Relaxed structures: P63/mmc Nb4AlC3(0001) on I4/mcm RbN3(100)

16 cells of Nb4AlC3(0001) on 3 of RbN3(100), with [11-20] along [010]; the film is strained by +1.6% and −0.2% in the plane and −0.4% along its normal. The learned potential PET-MAD placed the film on the substrate, for up to three pairs of terminations. DFT then relaxed up to 6 Å on each side of the interface, with the rest of the substrate held and the rest of the film rigid, and the same atoms of each slab alone.

The strained slab of P63/mmc Nb4AlC3(0001) alone (16 Al, 48 C and 64 Nb atoms), relaxed in r2SCAN+rVV10:
128
Lattice="6.255 0 0 0 22.0718 0 0 0 23.04" pbc="T T F"
Nb 2.276 0.233 6.65
Nb 5.403 0.233 6.65
Nb 0.712 2.992 6.65
Nb 3.839 2.992 6.65
Nb 2.276 5.751 6.65
Nb 5.403 5.751 6.65
Nb 0.712 8.51 6.65
Nb 3.839 8.51 6.65
Nb 2.276 11.269 6.65
Nb 5.403 11.269 6.65
Nb 0.712 14.028 6.65
Nb 3.839 14.028 6.65
Nb 2.276 16.787 6.65
Nb 5.403 16.787 6.65
Nb 0.712 19.546 6.65
Nb 3.839 19.546 6.65
C 2.276 2.067 7.768
C 5.403 2.067 7.768
C 0.712 4.826 7.768
C 3.839 4.826 7.768
C 2.276 7.585 7.768
C 5.403 7.585 7.768
C 0.712 10.344 7.768
C 3.839 10.344 7.768
C 2.276 13.102 7.768
C 5.403 13.102 7.768
C 0.712 15.861 7.768
C 3.839 15.861 7.768
C 2.276 18.62 7.768
C 5.403 18.62 7.768
C 0.712 21.379 7.768
C 3.839 21.379 7.768
Nb 0.712 1.145 9.086
Nb 3.839 1.145 9.086
Nb 2.276 3.904 9.086
Nb 5.403 3.904 9.086
Nb 0.712 6.663 9.086
Nb 3.839 6.663 9.086
Nb 2.276 9.421 9.086
Nb 5.403 9.421 9.086
Nb 0.712 12.18 9.086
Nb 3.839 12.18 9.086
Nb 2.276 14.939 9.086
Nb 5.403 14.939 9.086
Nb 0.712 17.698 9.086
Nb 3.839 17.698 9.086
Nb 2.276 20.457 9.086
Nb 5.403 20.457 9.086
C 2.276 0.217 10.423
C 5.403 0.217 10.423
C 0.712 2.976 10.423
C 3.839 2.976 10.423
C 2.276 5.735 10.423
C 5.403 5.735 10.423
C 0.712 8.494 10.423
C 3.839 8.494 10.423
C 2.276 11.253 10.423
C 5.403 11.253 10.423
C 0.712 14.012 10.423
C 3.839 14.012 10.423
C 2.276 16.771 10.423
C 5.403 16.771 10.423
C 0.712 19.53 10.423
C 3.839 19.53 10.423
Nb 2.276 2.048 11.739
Nb 5.404 2.048 11.739
Nb 0.712 4.807 11.739
Nb 3.84 4.807 11.739
Nb 2.276 7.566 11.739
Nb 5.404 7.566 11.739
Nb 0.712 10.325 11.739
Nb 3.84 10.325 11.739
Nb 2.276 13.084 11.739
Nb 5.404 13.084 11.739
Nb 0.712 15.843 11.739
Nb 3.84 15.843 11.739
Nb 2.276 18.602 11.739
Nb 5.404 18.602 11.739
Nb 0.712 21.361 11.739
Nb 3.84 21.361 11.739
C 0.711 1.125 13.035
C 3.838 1.125 13.035
C 2.274 3.884 13.035
C 5.402 3.884 13.035
C 0.711 6.643 13.035
C 3.838 6.643 13.035
C 2.274 9.402 13.035
C 5.402 9.402 13.035
C 0.711 12.161 13.035
C 3.838 12.161 13.035
C 2.274 14.92 13.035
C 5.402 14.92 13.035
C 0.711 17.679 13.035
C 3.838 17.679 13.035
C 2.274 20.438 13.035
C 5.402 20.438 13.035
Nb 2.275 0.203 14.201
Nb 5.402 0.203 14.201
Nb 0.711 2.962 14.201
Nb 3.839 2.962 14.201
Nb 2.275 5.721 14.201
Nb 5.402 5.721 14.201
Nb 0.711 8.48 14.201
Nb 3.839 8.48 14.201
Nb 2.275 11.239 14.201
Nb 5.402 11.239 14.201
Nb 0.711 13.998 14.201
Nb 3.839 13.998 14.201
Nb 2.275 16.756 14.201
Nb 5.402 16.756 14.201
Nb 0.711 19.515 14.201
Nb 3.839 19.515 14.201
Al 2.281 2.04 16.399
Al 5.408 2.04 16.399
Al 0.717 4.799 16.399
Al 3.845 4.799 16.399
Al 2.281 7.558 16.399
Al 5.408 7.558 16.399
Al 0.717 10.317 16.399
Al 3.845 10.317 16.399
Al 2.281 13.076 16.399
Al 5.408 13.076 16.399
Al 0.717 15.835 16.399
Al 3.845 15.835 16.399
Al 2.281 18.594 16.399
Al 5.408 18.594 16.399
Al 0.717 21.353 16.399
Al 3.845 21.353 16.399

The strained slab of P63/mmc Nb4AlC3(0001) alone (16 Al, 48 C and 64 Nb atoms), relaxed in r2SCAN+rVV10:
128
Lattice="6.255 0 0 0 22.0718 0 0 0 23.04" pbc="T T F"
Al 0.014 0.893 6.615
Al 3.141 0.893 6.615
Al 1.578 3.651 6.615
Al 4.705 3.651 6.615
Al 0.014 6.41 6.615
Al 3.141 6.41 6.615
Al 1.578 9.169 6.615
Al 4.705 9.169 6.615
Al 0.014 11.928 6.615
Al 3.141 11.928 6.615
Al 1.578 14.687 6.615
Al 4.705 14.687 6.615
Al 0.014 17.446 6.615
Al 3.141 17.446 6.615
Al 1.578 20.205 6.615
Al 4.705 20.205 6.615
Nb 1.577 1.818 8.831
Nb 4.704 1.818 8.831
Nb 0.013 4.577 8.831
Nb 3.141 4.577 8.831
Nb 1.577 7.336 8.831
Nb 4.704 7.336 8.831
Nb 0.013 10.095 8.831
Nb 3.141 10.095 8.831
Nb 1.577 12.854 8.831
Nb 4.704 12.854 8.831
Nb 0.013 15.613 8.831
Nb 3.141 15.613 8.831
Nb 1.577 18.372 8.831
Nb 4.704 18.372 8.831
Nb 0.013 21.131 8.831
Nb 3.141 21.131 8.831
C 0.013 2.741 10.024
C 3.141 2.741 10.024
C 1.577 5.5 10.024
C 4.705 5.5 10.024
C 0.013 8.259 10.024
C 3.141 8.259 10.024
C 1.577 11.018 10.024
C 4.705 11.018 10.024
C 0.013 13.777 10.024
C 3.141 13.777 10.024
C 1.577 16.536 10.024
C 4.705 16.536 10.024
C 0.013 19.295 10.024
C 3.141 19.295 10.024
C 1.577 22.054 10.024
C 4.705 22.054 10.024
Nb 0.013 0.901 11.313
Nb 3.141 0.901 11.313
Nb 1.577 3.66 11.313
Nb 4.705 3.66 11.313
Nb 0.013 6.419 11.313
Nb 3.141 6.419 11.313
Nb 1.577 9.178 11.313
Nb 4.705 9.178 11.313
Nb 0.013 11.937 11.313
Nb 3.141 11.937 11.313
Nb 1.577 14.696 11.313
Nb 4.705 14.696 11.313
Nb 0.013 17.455 11.313
Nb 3.141 17.455 11.313
Nb 1.577 20.214 11.313
Nb 4.705 20.214 11.313
C 1.577 1.83 12.643
C 4.705 1.83 12.643
C 0.013 4.589 12.643
C 3.141 4.589 12.643
C 1.577 7.348 12.643
C 4.705 7.348 12.643
C 0.013 10.107 12.643
C 3.141 10.107 12.643
C 1.577 12.866 12.643
C 4.705 12.866 12.643
C 0.013 15.625 12.643
C 3.141 15.625 12.643
C 1.577 18.384 12.643
C 4.705 18.384 12.643
C 0.013 21.143 12.643
C 3.141 21.143 12.643
Nb 1.576 0.002 13.934
Nb 4.704 0.002 13.934
Nb 0.013 2.761 13.934
Nb 3.14 2.761 13.934
Nb 1.576 5.52 13.934
Nb 4.704 5.52 13.934
Nb 0.013 8.279 13.934
Nb 3.14 8.279 13.934
Nb 1.576 11.038 13.934
Nb 4.704 11.038 13.934
Nb 0.013 13.797 13.934
Nb 3.14 13.797 13.934
Nb 1.576 16.556 13.934
Nb 4.704 16.556 13.934
Nb 0.013 19.315 13.934
Nb 3.14 19.315 13.934
C 0.012 0.921 15.298
C 3.139 0.921 15.298
C 1.576 3.68 15.298
C 4.703 3.68 15.298
C 0.012 6.439 15.298
C 3.139 6.439 15.298
C 1.576 9.198 15.298
C 4.703 9.198 15.298
C 0.012 11.957 15.298
C 3.139 11.957 15.298
C 1.576 14.716 15.298
C 4.703 14.716 15.298
C 0.012 17.475 15.298
C 3.139 17.475 15.298
C 1.576 20.234 15.298
C 4.703 20.234 15.298
Nb 1.575 1.847 16.4
Nb 4.702 1.847 16.4
Nb 0.011 4.606 16.4
Nb 3.138 4.606 16.4
Nb 1.575 7.365 16.4
Nb 4.702 7.365 16.4
Nb 0.011 10.124 16.4
Nb 3.138 10.124 16.4
Nb 1.575 12.883 16.4
Nb 4.702 12.883 16.4
Nb 0.011 15.642 16.4
Nb 3.138 15.642 16.4
Nb 1.575 18.401 16.4
Nb 4.702 18.401 16.4
Nb 0.011 21.16 16.4
Nb 3.138 21.16 16.4
